Relaxed structures: amorphous SiO2/HfO2 with an oxide layer of 75% Mo and 25% Sm

Each slab has the added oxide between SiO2 below and HfO2 above. Learned potentials melted, quenched and relaxed it. DFT then relaxed only its middle, for up to 12 steps.

A slab (Hf24Mo6O117Si24Sm2), relaxed in r2SCAN:
173
Lattice="10.5 0 0 0 10.5 0 0 0 31" pbc="T T F"
O 3.506 0.895 5.445
O 6.03 0.002 5.572
O 0.724 1.404 5.596
O 8.492 1.073 5.673
O 3.828 8.836 5.884
Si 4.524 10.298 6.109
Si 2.151 1.126 6.328
O 1.508 7.546 6.446
Si 7.138 0.727 6.518
Si 9.848 1.529 6.453
O 7.426 4.479 6.502
O 4.62 3.964 6.558
O 1.972 4.996 6.654
O 9.909 5.659 6.736
O 9.697 3.078 6.859
Si 2.565 8.672 6.929
O 6.497 2.115 7.089
Si 0.924 6.165 7.12
O 1.912 10.171 7.05
O 2.488 2.455 7.224
Si 6.124 3.7 7.16
Si 3.104 3.962 7.225
Si 8.919 4.444 7.207
O 4.598 0.019 7.746
O 7.571 10.186 7.702
O 9.974 0.565 7.766
O 3.237 8.404 8.403
Si 8.942 10.105 8.584
O 6.092 4.233 8.704
O 3.309 4.565 8.69
O 0.801 6.593 8.689
O 8.658 4.427 8.826
O 9.435 8.549 8.819
Si 4.135 9.627 9.031
Si 7.335 4.256 9.746
Si 10.441 7.574 9.679
O 5.489 9.207 9.709
O 8.731 0.297 10.022
O 3.183 10.492 9.975
Si 3.186 3.949 10.202
O 2.352 2.529 10.295
O 0.945 8.502 10.584
O 7.516 2.961 10.691
O 9.599 6.655 10.739
O 7.433 8.007 10.708
O 7.211 5.466 10.787
O 4.622 3.595 10.891
Si 2.666 1.088 11.026
Si 6.155 8.895 11.135
O 2.484 5.019 11.254
Si 8.084 6.696 11.333
Si 8.415 0.074 11.593
O 1.349 0.41 11.693
O 6.862 10.189 11.793
Si 0.651 9.441 11.933
O 3.905 1.34 12.066
O 5.082 8.26 12.069
O 9.551 9.563 12.139
Si 7.642 2.739 12.294
Si 4.586 2.801 12.335
O 8.524 1.411 12.476
Sm 3.163 7.48 12.655
Si 2.204 4.529 12.839
O 6.114 2.722 12.88
O 0.795 3.706 12.88
O 7.908 6.728 12.944
O 8.595 3.798 13.089
O 3.473 3.592 13.224
O 1.278 8.645 13.163
O 2.035 5.834 13.728
Si 10.024 4.068 13.799
O 4.71 6.254 14.005
O 9.94 5.676 14.115
Si 8.482 6.356 14.395
O 3.272 8.281 14.941
O 10.27 3.349 15.262
O 7.65 5.272 15.293
O 8.771 7.616 15.315
O 5.118 3.928 15.361
Sm 0.987 7.558 15.445
Mo 4.334 6.937 15.565
O 0.322 9.762 15.859
O 3.723 0.944 16.161
O 7.337 2.506 16.206
Mo 6.537 4.081 16.224
O 3.189 6.01 16.45
O 5.95 7.168 16.351
O 7.209 10.176 16.595
O 0.205 5.698 16.758
Hf 7.574 8.347 16.889
Mo 0.09 3.998 16.982
O 1.327 8.254 17.636
Mo 0.501 9.829 17.61
O 9.567 0.731 17.716
O 1.552 3.426 17.73
O 4.748 9.412 17.653
Mo 3.922 0.49 17.769
Hf 7.681 1.15 17.771
O 9.147 3.619 17.929
O 6.01 4.353 17.897
O 9.322 8.587 17.933
O 1.962 0.365 17.953
O 5.515 1.531 18.124
O 7.059 8.057 18.757
O 3.466 2.043 19.293
Hf 5.245 3.091 19.456
O 7.373 2.504 19.601
O 7.345 10.41 19.615
O 0.043 9.856 19.742
O 0.199 2.211 19.825
O 0.299 4.777 19.811
O 7.648 5.279 19.755
Hf 5.474 8.883 19.811
O 3.863 10.088 19.761
O 3.754 4.48 19.869
Hf 8.784 8.822 19.913
Hf 1.928 3.366 19.979
Hf 9.132 3.468 20.123
O 4.564 7.244 20.101
O 9.287 7.159 20.913
O 2.026 7.128 21.079
O 5.397 2.077 21.218
Hf 3.641 5.987 21.227
O 6.901 7.671 21.191
Hf 0.293 0.693 21.256
Hf 3.632 0.755 21.307
Hf 7.229 1.022 21.325
Mo 7.357 5.985 21.313
Hf 0.437 6.109 21.32
O 2.042 2.025 21.457
O 8.973 2.048 21.585
O 5.745 5.077 21.676
O 5.586 9.992 21.701
O 8.932 9.986 21.731
O 1.992 4.634 21.764
O 8.937 4.772 21.8
O 1.996 10.073 21.834
O 0.295 0.669 23.416
O 3.79 0.667 23.42
O 7.294 0.668 23.422
O 0.297 5.918 23.412
O 3.782 5.918 23.412
O 7.286 5.917 23.408
O 0.296 3.391 23.614
O 3.793 3.391 23.613
O 7.298 3.392 23.61
O 0.29 8.643 23.607
O 3.789 8.642 23.613
O 7.291 8.642 23.604
Hf 2.044 4.509 23.9
Hf 5.543 4.508 23.894
Hf 9.047 4.506 23.897
Hf 2.039 9.759 23.901
Hf 5.541 9.759 23.904
Hf 9.042 9.759 23.9
Hf 0.296 1.92 25.004
Hf 3.795 1.922 25.003
Hf 7.296 1.924 25.003
Hf 0.29 7.173 24.997
Hf 3.787 7.169 24.997
Hf 7.289 7.172 24.993
O 2.042 0.628 25.375
O 5.544 0.629 25.377
O 9.049 0.629 25.373
O 2.046 3.071 25.431
O 5.547 3.071 25.423
O 9.045 3.072 25.43
O 2.04 5.879 25.374
O 5.537 5.878 25.363
O 9.04 5.881 25.364
O 2.036 8.322 25.427
O 5.542 8.319 25.425
O 9.037 8.321 25.424

A slab (Hf24Mo6O117Si24Sm2), relaxed in r2SCAN:
173
Lattice="10.5 0 0 0 10.5 0 0 0 30" pbc="T T F"
O 4.682 3.587 5.115
O 3.889 1.062 5.199
O 7.399 4.626 5.227
O 5.248 6.187 5.192
O 4.439 8.883 5.289
O 0.279 1.008 5.631
O 2.062 2.992 5.552
Si 5.783 4.693 5.61
Si 3.622 2.554 5.838
O 9.86 3.636 5.803
O 8.658 9.953 5.888
O 9.553 6.292 5.961
Si 5.192 7.603 5.987
Si 4.602 10.347 5.996
Si 0.587 2.57 6.123
Si 8.778 4.847 6.127
O 6.201 0.14 6.164
O 6.732 8.081 6.264
O 0.325 8.695 6.398
Si 10.162 10.208 6.429
Si 7.301 9.563 6.666
Si 10.303 7.266 7.052
O 5.727 4.439 7.203
O 4.367 7.405 7.357
O 3.867 2.398 7.457
O 4.069 10.345 7.541
O 0.714 2.523 7.739
O 8.222 4.952 7.674
O 1.017 6.368 7.668
O 10.142 0.188 7.983
O 9.318 7.638 8.296
O 7.586 9.566 8.269
Si 6.739 4.906 8.36
Si 4.22 1.172 8.483
Si 10.347 1.604 8.75
Si 4.479 6.776 8.831
O 3.292 5.696 8.933
O 8.892 2.282 8.996
O 6.008 6.187 8.998
Si 1.736 6.165 9.088
O 5.646 1.227 9.199
Si 8.555 8.703 9.29
O 6.836 3.804 9.546
O 3.114 1.269 9.674
O 1.812 7.554 9.94
O 4.478 7.969 9.886
O 1 5.039 9.987
Si 7.945 2.828 10.185
O 0.403 1.365 10.251
O 9.818 9.103 10.273
O 7.449 8.454 10.458
Si 5.785 1.062 10.823
O 7.29 1.599 11.046
Si 3.147 1.917 11.174
O 5.342 10.068 11.207
O 2.538 3.39 11.296
O 8.773 3.696 11.277
Si 4.794 8.558 11.342
Si 1.658 4.714 11.456
Si 2.197 7.487 11.539
O 4.703 2 11.594
Si 0.562 1.056 11.824
O 2.642 5.956 11.848
Si 10.083 8.734 11.847
O 2.191 0.971 12.109
O 3.339 8.506 12.052
Si 7.353 8.476 12.12
O 5.893 7.737 12.209
O 0.826 7.822 12.275
O 0.489 4.675 12.537
O 8.84 7.926 12.485
O 10.429 10.203 12.453
O 0.03 2.137 12.869
Mo 9.278 3.99 13.039
O 7.286 9.776 13.093
O 8.554 5.435 13.464
O 8.167 2.867 13.951
O 5.832 1.283 14.428
Sm 1.005 1.453 14.831
O 6.538 7.714 14.829
O 10.356 3.809 14.878
Hf 6.732 10.064 14.987
O 6.255 4.784 15.187
O 2.854 2.563 15.25
O 2.282 9.958 15.274
Hf 6.722 2.687 15.396
O 5.02 9.466 15.877
Mo 6.252 6.417 15.981
O 10.345 0.055 16.177
O 7.427 1.017 16.345
O 3.234 4.965 16.33
O 8.194 9.003 16.269
Mo 10.06 3.847 16.633
Mo 3.436 9.811 16.573
Mo 3.513 3.36 16.711
O 4.793 6.776 16.889
O 0.538 2.471 17.033
O 5.303 3.016 16.983
O 8.343 3.436 16.999
O 3.617 0.955 17.222
O 7.497 6.49 17.223
Mo 9.596 9.386 17.233
O 0.243 5.317 17.3
O 0.331 8.091 17.275
O 3.084 8.567 17.79
O 2.784 3.23 18.388
Sm 7.466 1.543 18.635
O 9.208 0.071 18.676
O 8.972 8.129 18.911
Hf 0.223 6.766 18.957
Hf 4.072 7.003 19.021
O 5.804 8.201 18.989
O 5.517 0.545 19.073
O 5.645 5.605 19.093
O 2.19 6.016 19.076
O 2.113 0.413 19.184
O 9.073 5.594 19.208
Hf 3.715 1.476 19.332
Hf 7.367 6.902 19.398
O 7.432 3.277 20.101
O 0.442 3.344 20.179
O 0.579 8.335 20.209
Hf 2.146 4.465 20.447
O 3.768 8.424 20.433
O 4.002 3.147 20.517
Hf 5.697 9.561 20.527
Hf 9.253 4.245 20.632
Hf 5.669 4.352 20.628
Hf 2.038 9.63 20.627
Hf 9.16 9.551 20.562
O 7.507 0.37 20.861
O 7.424 8.35 20.886
O 0.426 5.704 21.012
O 3.933 5.68 20.991
O 0.293 0.223 21.137
O 3.922 0.395 21.08
O 7.335 5.654 21.094
O 2.147 4.489 22.683
O 5.646 4.489 22.683
O 9.141 4.49 22.686
O 2.156 9.739 22.68
O 5.658 9.738 22.684
O 9.152 9.741 22.68
O 2.149 1.768 22.873
O 5.65 1.767 22.88
O 9.149 1.771 22.877
O 2.15 7.017 22.878
O 5.652 7.018 22.88
O 9.151 7.018 22.878
Hf 0.399 0.656 23.159
Hf 3.899 0.654 23.163
Hf 7.4 0.654 23.166
Hf 0.399 5.904 23.166
Hf 3.9 5.905 23.164
Hf 7.399 5.903 23.168
Hf 2.147 3.24 24.267
Hf 5.646 3.242 24.269
Hf 9.146 3.24 24.27
Hf 2.153 8.492 24.265
Hf 5.655 8.491 24.27
Hf 9.153 8.491 24.267
O 0.392 4.536 24.64
O 3.895 4.539 24.641
O 7.39 4.536 24.644
O 0.402 9.787 24.632
O 3.904 9.79 24.641
O 7.406 9.787 24.643
O 0.399 2.093 24.69
O 3.894 2.096 24.689
O 7.398 2.094 24.694
O 0.404 7.345 24.694
O 3.902 7.348 24.689
O 7.404 7.344 24.695

A slab (Hf24Mo6O117Si24Sm2), relaxed in r2SCAN:
173
Lattice="10.5 0 0 0 10.5 0 0 0 30" pbc="T T F"
O 6.951 3.549 5.01
O 6.337 0.711 5.08
O 8.089 6.135 5.336
O 4.456 2.57 5.381
O 9.718 8.455 5.393
Si 6.037 2.273 5.522
O 1.895 8.942 5.544
O 7.079 8.586 5.562
O 0.237 0.528 5.687
Si 8.378 7.651 5.928
O 2.039 2.406 6.017
Si 7.242 4.876 5.982
Si 0.393 9.435 5.986
Si 6.135 9.835 6.001
O 3.613 6.975 6.072
O 4.548 9.423 6.052
O 5.799 5.492 6.376
Si 3.227 8.515 6.399
O 9.952 2.892 6.508
Si 0.662 1.818 6.593
Si 3.451 2.865 6.636
O 3.433 4.455 6.918
Si 4.321 5.8 6.942
O 6.229 2.314 7.119
O 8.01 4.345 7.327
O 8.595 7.397 7.515
O 6.647 10.227 7.499
O 0.296 9.447 7.599
Si 8.977 3.139 7.791
O 2.76 8.645 7.973
Si 6.831 1.205 8.12
O 3.767 2.085 8.054
O 0.946 1.65 8.204
O 8.358 1.677 8.222
O 4.397 6.359 8.439
Si 1.286 8.733 8.661
O 0.512 7.299 8.837
Si 9.376 7.329 8.932
O 9.907 3.542 9.183
O 2.09 3.587 9.379
Si 0.838 2.59 9.486
Si 3.604 2.903 9.464
O 4.976 3.762 9.529
O 6.226 0.803 9.613
O 8.975 5.932 9.599
O 8.959 8.609 9.797
Si 4.914 7.008 9.886
O 5.427 8.574 9.885
O 1.403 9.634 9.988
O 7.574 3.839 10.199
O 6.138 6.009 10.307
Si 9.018 4.558 10.39
O 3.473 1.693 10.486
Si 6.086 4.406 10.526
Si 5.977 9.981 10.617
O 0.592 1.654 10.743
O 3.794 6.809 11.057
Si 0.913 0.096 11.209
Si 8.815 8.95 11.402
O 7.348 9.686 11.429
O 3.195 4.261 11.478
O 4.858 10.441 11.726
O 9.719 4.503 11.769
O 10.019 10.031 11.775
Si 3.637 0.987 11.919
O 5.735 3.966 12.039
Si 3.001 5.806 12.089
O 2.205 0.247 12.213
O 8.986 7.643 12.269
O 1.592 6.395 12.421
Si 4.251 3.782 12.678
O 3.962 2.208 12.969
Sm 10.129 6.106 13.35
O 3.823 5.183 13.503
O 6.073 3.252 14.616
O 6.261 7.462 14.753
O 0.892 9.678 14.768
O 9.428 4.199 14.919
O 1.324 5.345 15.034
O 3.667 8.761 15.149
O 2.897 0.963 15.241
O 9.55 7.626 15.168
O 3.568 3.396 15.526
Mo 2.335 9.854 15.67
Mo 2.755 4.948 15.924
Mo 5.279 7.881 16.048
O 0.625 2.228 16.21
Mo 6.243 2.672 16.192
Mo 9.625 3.128 16.249
O 3.77 6.352 16.168
O 8.058 2.108 16.346
O 5.06 1.417 16.65
O 1.579 8.049 16.63
Mo 10.326 8.238 16.6
O 5.814 9.449 16.654
Hf 2.864 2.103 17.101
O 5.891 3.965 17.313
O 10.036 9.88 17.322
O 2.167 4.114 17.449
O 5.855 6.925 17.442
O 2.21 0.133 17.459
O 9.726 4.056 17.745
O 9.854 7.114 17.907
Sm 5.559 0.047 18.74
O 4.086 2.212 18.818
O 1.635 2.002 19.012
Hf 0.561 0.091 19.091
O 4.269 8.697 19.077
O 6.8 2.069 19.208
O 4.203 5.394 19.218
O 6.907 8.729 19.284
O 1.65 8.81 19.297
O 6.807 5.359 19.395
Hf 0.356 3.568 19.499
Hf 5.458 3.742 19.482
O 1.195 5.465 19.508
Hf 5.481 7.103 19.468
O 9.702 1.594 19.591
Hf 0.317 7.353 19.735
O 9.755 9.274 19.953
O 9.211 3.871 20.584
O 4.123 0.231 20.657
Hf 2.973 1.874 20.699
Hf 8.063 2.001 20.705
Hf 3.082 8.941 20.726
Hf 2.887 5.42 20.782
O 9.177 6.942 20.777
Hf 8.048 8.791 20.844
O 4.004 3.624 20.975
Hf 7.951 5.384 20.965
O 4.003 7.124 21.007
O 1.571 0.235 21.066
O 7.323 0.173 21.212
O 1.499 3.534 21.188
O 6.731 3.61 21.257
O 6.705 7.138 21.277
O 1.572 7.191 21.305
O 5.03 1.897 22.868
O 10.282 1.897 22.861
O 5.031 5.396 22.869
O 10.282 5.397 22.863
O 5.032 8.896 22.868
O 10.282 8.896 22.863
O 2.309 1.892 23.063
O 7.557 1.892 23.064
O 2.309 5.392 23.062
O 7.558 5.393 23.063
O 2.31 8.892 23.06
O 7.559 8.891 23.064
Hf 1.197 0.142 23.347
Hf 1.196 3.642 23.346
Hf 1.196 7.142 23.346
Hf 6.446 0.141 23.352
Hf 6.445 3.642 23.352
Hf 6.446 7.142 23.352
Hf 9.034 1.891 24.447
Hf 9.033 5.392 24.448
Hf 9.034 8.89 24.45
Hf 3.782 1.89 24.453
Hf 3.781 5.391 24.452
Hf 3.781 8.89 24.451
O 5.077 0.144 24.825
O 10.329 0.145 24.82
O 5.077 3.644 24.826
O 10.329 3.643 24.818
O 5.077 7.145 24.826
O 10.329 7.144 24.82
O 2.637 0.141 24.875
O 7.889 0.141 24.875
O 2.636 3.643 24.874
O 7.889 3.642 24.874
O 2.636 7.141 24.873
O 7.888 7.141 24.877

A slab (Hf24Mo6O117Si24Sm2), relaxed in r2SCAN:
173
Lattice="10.5 0 0 0 10.5 0 0 0 30" pbc="T T F"
O 7.549 8.555 5.009
O 10.416 8.448 5.145
O 9.002 6.321 5.19
O 5.518 10.246 5.353
O 6.22 2.295 5.54
Si 8.935 7.883 5.55
O 3.552 1.296 5.65
O 8.865 1.651 5.733
O 2.024 6.709 5.802
O 2.268 9.375 5.762
O 0.997 1.225 5.879
O 0.493 4.634 5.948
Si 5.123 1.172 6.03
O 8.237 4.099 6
Si 1.264 8.144 6.049
Si 6.49 9.203 6.088
Si 9.44 5.14 6.218
Si 2.34 0.419 6.284
Si 7.66 2.62 6.252
Si 10.136 1.412 6.703
Si 1.809 5.321 6.669
O 5.609 8.139 6.943
O 3.163 4.462 6.971
O 7.305 10.165 7.136
O 8.773 8.165 7.158
O 9.89 0.076 7.582
O 0.75 8.021 7.598
O 5.156 1.197 7.668
O 10.246 2.674 7.732
O 9.471 5.821 7.696
O 2.434 0.303 7.894
O 7.465 2.416 7.856
Si 8.641 9.618 7.86
O 1.423 5.681 8.222
O 5.323 3.706 8.368
Si 4.047 4.688 8.363
O 4.529 6.225 8.374
Si 0.167 6.698 8.395
Si 5.025 7.752 8.419
Si 6.013 2.256 8.565
O 3.753 8.69 8.835
Si 3.084 10.108 9.183
Si 10.415 2.816 9.326
O 8.355 9.436 9.442
O 6.234 7.839 9.468
O 1.46 2.523 9.685
O 3.395 4.233 9.767
O 4.18 0.538 9.949
O 10.365 7.17 9.896
O 10.095 4.267 10.022
O 9.454 1.786 10.141
O 6.199 2.05 10.146
Si 7.278 8.645 10.383
O 2.097 10.137 10.528
Si 2.473 3.309 10.687
Si 3.27 0.516 11.337
O 8.136 7.572 11.26
O 6.463 9.634 11.321
Si 9.709 7.251 11.373
O 3.049 2.111 11.645
O 1.726 4.417 11.617
Si 0.12 4.466 11.579
Si 9.127 2.112 11.696
Si 6.261 2.472 11.705
O 7.785 2.937 11.933
O 5.34 3.746 12.129
O 9.976 5.837 12.126
O 10.384 8.444 12.271
O 9.13 0.653 12.43
O 10.228 3.09 12.358
O 4.049 10.155 12.454
O 5.987 1.252 12.698
O 3.828 6.039 12.706
Si 5.683 10.147 12.664
O 1.377 0.234 13.21
Mo 10.362 10.037 13.226
Mo 4.875 4.982 13.468
O 6.194 9.313 13.902
O 6.208 5.952 13.993
O 1.134 6.476 14.52
O 9.042 7.362 14.769
O 3.996 4.306 14.912
O 9.718 4.393 14.909
O 9.858 10.043 14.871
O 7.026 3.307 14.954
Sm 6.859 7.812 15.325
Mo 10.211 6.158 15.36
O 4.145 8.068 15.78
Mo 8.344 3.592 15.959
O 9.164 1.988 16.129
O 2.211 2.516 16.357
O 8.076 5.496 16.483
Mo 3.514 3.556 16.71
O 7.683 9.387 16.717
O 4.956 2.645 16.86
Hf 9.263 0.072 16.975
O 2.923 5.522 17.03
O 5.543 6.201 17.01
O 0.188 6.145 17.08
Mo 3.885 7.119 17.172
O 0.216 9.365 17.286
O 7.802 3.479 17.822
O 2.356 7.759 18.085
Hf 7.069 5.487 18.241
O 8.007 0.718 18.617
O 3.108 3.593 18.603
O 4.822 7.931 18.622
O 0.018 0.884 18.755
O 7.685 7.334 18.765
Sm 6.668 9.358 18.835
O 2.564 0.58 18.864
O 0.411 4.058 18.918
Hf 1.21 5.997 18.89
O 5.322 0.744 18.951
O 5.688 4.15 19.02
Hf 1.235 9.47 19.002
Hf 6.618 2.285 19.147
Hf 1.56 2.296 19.258
O 0.104 7.628 19.295
O 2.906 5.886 20.038
O 8.171 5.375 20.054
Hf 3.972 0.501 20.409
Hf 9.276 0.588 20.396
Hf 4.207 4.149 20.401
Hf 8.993 7.356 20.368
O 2.846 9.158 20.421
O 8.166 2.438 20.476
Hf 9.534 3.999 20.476
Hf 4.088 7.591 20.505
O 8.275 9.274 20.459
O 2.911 2.356 20.73
O 0.297 9.732 20.809
O 0.231 2.288 20.893
O 5.443 2.4 20.885
O 0.123 5.764 20.872
O 5.297 5.899 20.948
O 5.359 9.303 20.896
O 4.242 0.605 22.541
O 9.493 0.604 22.533
O 4.237 4.109 22.543
O 9.489 4.112 22.534
O 4.239 7.606 22.543
O 9.49 7.604 22.533
O 1.52 0.601 22.732
O 6.767 0.603 22.734
O 1.517 4.1 22.735
O 6.764 4.105 22.738
O 1.517 7.6 22.737
O 6.766 7.603 22.739
Hf 0.407 2.35 23.017
Hf 5.654 2.353 23.027
Hf 0.404 5.851 23.02
Hf 5.652 5.854 23.028
Hf 0.407 9.35 23.018
Hf 5.655 9.354 23.026
Hf 2.989 0.6 24.125
Hf 8.243 0.602 24.119
Hf 2.988 4.099 24.127
Hf 8.242 4.104 24.121
Hf 2.989 7.599 24.127
Hf 8.243 7.602 24.122
O 1.843 2.348 24.549
O 4.285 2.353 24.498
O 7.098 2.353 24.548
O 9.537 2.356 24.487
O 4.283 5.854 24.502
O 9.536 5.856 24.494
O 1.843 9.352 24.549
O 4.285 9.352 24.498
O 7.097 9.355 24.549
O 9.537 9.352 24.489
O 1.842 5.848 24.55
O 7.095 5.853 24.552

A slab (Hf24Mo6O117Si24Sm2), relaxed in r2SCAN:
173
Lattice="10.5 0 0 0 10.5 0 0 0 30" pbc="T T F"
O 5.884 4.93 5.031
O 6.747 2.186 5.118
O 7.482 9.965 5.184
O 4.007 6.961 5.316
O 6.456 7.503 5.329
O 4.28 2.982 5.48
O 2.08 8.963 5.524
O 2.395 1.121 5.6
Si 5.82 3.424 5.687
O 1.711 3.65 5.684
O 1.597 6.34 5.653
Si 5.43 6.338 5.759
Si 7.099 0.85 5.984
Si 2.645 7.499 6.005
O 8.898 7.745 6.042
Si 7.484 8.54 5.995
Si 2.865 2.581 6.12
O 9.919 5.189 6.103
Si 1.023 4.974 6.295
Si 1.762 10.338 6.354
O 0.201 0.15 6.684
O 5.765 0.5 6.884
Si 9.241 6.435 6.932
O 8.332 1.097 7.004
O 6.34 3.605 7.228
O 5.428 6.012 7.374
O 7.07 8.876 7.543
O 7.943 5.783 7.624
O 2.886 7.628 7.61
O 3.097 2.569 7.72
Si 9.657 0.679 7.814
O 2.472 10.2 7.798
O 1.308 4.886 7.897
Si 6.574 5.019 8.011
O 10.321 6.966 8.054
Si 6.027 9.979 8.134
Si 3.154 8.936 8.532
O 10.076 2.051 8.608
O 4.735 9.194 8.662
Si 0.57 5.841 8.995
O 9.517 10.054 9.009
Si 3.069 2.596 9.302
O 6.605 0.317 9.372
O 6.569 4.884 9.589
O 9.884 4.993 9.719
O 3.228 1.079 9.849
O 1.634 3.055 9.899
O 4.135 3.564 9.993
O 2.447 9.056 9.999
Si 0.283 2.237 10.053
O 1.589 6.332 10.128
O 0.697 0.652 10.618
Si 2.335 0.015 10.676
O 7.008 2.567 10.719
Si 9.648 10.048 10.653
Si 6.897 0.966 10.822
Si 6.838 4.152 11.003
O 8.377 0.388 11.223
O 9.922 2.896 11.217
Si 9.697 4.528 11.267
Si 4.096 3.92 11.61
O 10.163 8.914 11.57
O 8.167 4.747 11.704
O 5.654 0.602 11.81
Si 1.733 6.019 11.753
O 2.941 4.95 11.927
O 5.576 4.457 11.953
O 2.983 0.05 12.135
O 0.309 5.257 12.156
O 3.853 2.521 12.382
Si 4.277 0.984 12.588
O 1.928 7.287 12.645
Sm 0.311 8.226 13.805
O 4.369 0.676 14.16
O 9.024 6.915 14.248
O 6.981 0.536 14.536
O 9.439 9.864 14.697
O 6.25 6.181 14.777
O 1.958 9.609 14.844
O 4.506 8.374 15.107
O 8.399 4.59 15.267
Mo 3.636 9.854 15.251
O 1.782 4.944 15.35
Mo 7.73 6.627 15.45
O 7.359 8.517 15.586
Mo 8.043 10.363 15.65
O 8.972 1.717 15.827
O 0.331 7.79 16.287
Mo 8.932 3.385 16.431
O 4.078 10.239 16.901
Mo 1.809 4.815 17.04
O 10.495 3.972 17.096
O 7.62 6.534 17.294
Sm 5.681 8.513 17.329
O 7.011 10.375 17.324
O 2.815 3.442 17.454
O 2.606 6.366 17.515
O 9.399 9.923 17.534
O 7.702 3.354 17.631
Mo 0.265 8.78 17.714
O 1.628 9.927 17.656
O 9.691 7.791 18.964
O 4.149 8.32 19.093
O 3.922 1.403 19.323
O 9.165 1.573 19.285
O 1.41 4.893 19.254
O 6.911 8.429 19.276
Hf 7.915 10.444 19.314
O 1.453 1.456 19.418
O 6.668 1.527 19.425
O 3.93 4.908 19.446
O 9.202 4.875 19.372
O 1.499 8.329 19.377
O 6.698 4.949 19.466
Hf 8.033 6.532 19.578
Hf 2.853 6.626 19.645
Hf 2.703 10.267 19.559
Hf 2.815 3.132 19.672
Hf 7.978 3.222 19.777
O 9.506 9.993 20.634
Hf 0.063 1.383 20.826
Hf 5.457 8.427 20.849
Hf 5.311 1.375 20.887
Hf 0.11 4.879 20.866
Hf 5.338 4.926 20.918
Hf 0.107 8.289 20.909
O 4.217 10.076 21.005
O 4.236 3.129 21.145
O 4.259 6.748 21.124
O 9.488 3.151 21.194
O 9.429 6.651 21.164
O 6.787 10.177 21.225
O 1.521 3.22 21.3
O 1.529 6.605 21.286
O 6.787 6.722 21.289
O 1.502 10.144 21.272
O 6.735 3.188 21.381
O 0.376 1.423 22.984
O 5.628 1.42 22.986
O 0.372 4.91 22.994
O 5.623 4.91 22.988
O 0.375 8.409 22.983
O 5.626 8.41 22.981
O 2.901 1.413 23.174
O 8.151 1.416 23.182
O 2.897 4.909 23.188
O 8.148 4.913 23.191
O 2.897 8.407 23.172
O 8.148 8.415 23.179
Hf 1.781 3.16 23.474
Hf 7.033 3.164 23.476
Hf 1.78 6.657 23.473
Hf 7.033 6.662 23.47
Hf 1.785 10.161 23.461
Hf 7.035 10.165 23.469
Hf 4.367 1.41 24.565
Hf 9.62 1.414 24.568
Hf 4.368 4.908 24.57
Hf 9.617 4.912 24.577
Hf 4.365 8.407 24.56
Hf 9.617 8.413 24.566
O 0.409 3.16 24.947
O 5.657 3.162 24.945
O 0.407 6.665 24.945
O 5.656 6.662 24.937
O 0.408 10.165 24.928
O 5.656 10.161 24.933
O 3.217 3.156 25
O 8.469 3.163 25.004
O 3.218 6.663 24.996
O 8.467 6.668 24.998
O 3.218 10.158 24.986
O 8.47 10.164 24.997
